Trigonal GaGeTe3 from first principles

This crystal was built from InGeTe3 (P-31m; itself a constructed crystal) by replacing In by Ga.

Method
We optimised the atoms and lattice with plane-wave r2SCAN+D3(BJ) in our DFT code, keeping the symmetry. For comparison we relaxed it with the hybrid HSE06+D3(BJ) (our DFT code), rVV10 (our DFT code) and SCAN+rVV10 (VASP).

Computing times, on virtual CPUs of a shared AMD EPYC server
Method | k-points | One run
r2SCAN+D3(BJ) (our DFT code) | 5×5×4 | 52 s on 1 CPU
rVV10 (our DFT code) | 5×5×4 | 33 s on 1 CPU
SCAN+rVV10 (VASP) | 5×5×4 | not given
HISS (our DFT code) | 3×3×2 | 50 s on 2 CPUs
HSE06+D3(BJ) (our DFT code) | 3×3×2 | 48 s on 2 CPUs
One run is the wall time to compute the 10-atom cell from scratch, at fixed geometry with those k-points, plus any analysis of its bands, orbitals and charges, which differs between methods. Semilocal runs correct the energies, forces and stresses of HISS (our DFT code) and HSE06+D3(BJ) (our DFT code) for a coarse k-mesh, and a single run's time leaves them out.

Spin-orbit coupling is left out of the properties listed below, though the crystal holds Te. HSE06+D3(BJ) (our DFT code): In tests on layered crystals, this functional made a layer's own lattice about 1% too small, and put the layers about 3% too close. SCAN+rVV10 is the meta-GGA SCAN with nonlocal correlation for dispersion forces. SCAN+rVV10 typically makes a semiconductor's gap 0.8 eV too narrow. The HSE06+D3(BJ) k-mesh is coarse, which can put its gap about 0.05 eV off. The density of states is a broadened average over interpolated bands, and can be 20% or more from the value at the Fermi level itself.

Structure
Trigonal, P-31m (No. 162), with a = 6.953 Å, c = 7.140 Å
Ge 2e (0, 0, 0.168)
Ga 2c (1/3, 2/3, 0)
Te 6k (0, 0.3596, 0.251)

Properties
Band gap (eV): r2SCAN+D3(BJ) gives 0.31, HSE06+D3(BJ) gives 0.34, rVV10 gives 0.00, SCAN+rVV10 gives 0.13
Formation energy (eV/atom): r2SCAN+D3(BJ) gives −0.155, HSE06+D3(BJ) gives −0.161, rVV10 gives −0.092, SCAN+rVV10 gives −0.091
Volume per atom (Å³): r2SCAN+D3(BJ) gives 29.89, HSE06+D3(BJ) gives 27.98, rVV10 gives 31.02, SCAN+rVV10 gives 29.86
Bulk modulus (GPa): r2SCAN+D3(BJ) gives 28, rVV10 gives 27
Density of states within 0.4 eV of E_F (states/eV per atom): rVV10 gives 0.42
Shear modulus (GPa): r2SCAN+D3(BJ) gives 15, rVV10 gives 12

In r2SCAN+D3(BJ) the gap is indirect; the valence edge is mainly Te p; the conduction edge is mainly Te p and Ga s. The hybrid HISS in our DFT code disagrees on the band gap, giving 0.70 eV.

Stability
At 0 K, rVV10 finds no imaginary vibration at the zone centre.